Gd2PdAl4Si2 (I4/mmm)

This crystal was modelled from Y2NiAl4Si2 (I4/mmm; itself a constructed crystal) by replacing Y by Gd, then replacing Ni by Pd.

VASP relaxed the cell in PBEsol, with PBE PAW potentials (Al, Si, Pd, Gd), a 500 eV cutoff, Gaussian smearing of 0.1 eV. That geometry also served for r2SCAN (VASP). A copy was also relaxed with the machine-learned potential PET-OMat-S.

Computing times, on virtual CPUs of a shared Intel Xeon server
Method | k-points | One run
PBEsol (VASP) | 8×8×8 | 3.5 min on 16 CPUs
r2SCAN (VASP) | 8×8×8 | 24 min on 8 CPUs
PET-OMat-S | n/a | under 1 s on 1 CPU
One run is the wall time to compute the 9-atom cell from scratch, at fixed geometry with those k-points, plus any analysis of its bands, orbitals and charges, which differs between methods.

PBEsol: Without U the 4f levels lie too near the Fermi level. r2SCAN: Without U the 4f levels lie too near the Fermi level. Bulk Gd2PdAl4Si2 was computed with parallel spins. At its relaxed geometry under PBEsol, one antiparallel start ends within 15 meV per magnetic atom, so the true order is left open.

The crystal is tetragonal (I4/mmm). Its primitive cell in POSCAR format:
Gd2PdAl4Si2
1.0
0 -4.1615 0
-4.1615 0 0
2.0807 -2.0807 -9.6879
Al Si Pd Gd
4 2 1 2
Direct
0.5722 0.9278 0.8556
0.4278 0.0722 0.1444
0.0722 0.4278 0.8556
0.9278 0.5722 0.1444
0.3387 0.6613 0.3226
0.6613 0.3387 0.6774
0 0 0
0.1873 0.8127 0.6253
0.8127 0.1873 0.3747

Property | PBEsol | PET-OMat-S | r2SCAN
Formation energy (eV/atom) | −0.688 | −0.648 | n/a
Spin moment per atom (μB) | 1.55 | n/a | 1.59
Volume per atom (Å³) | 18.64 | 19.24 | n/a
Bulk modulus (GPa) | n/a | 91 | n/a

It has no band gap in PBEsol.

At 0 K, PET-OMat-S finds no imaginary vibration in a supercell of 36 atoms.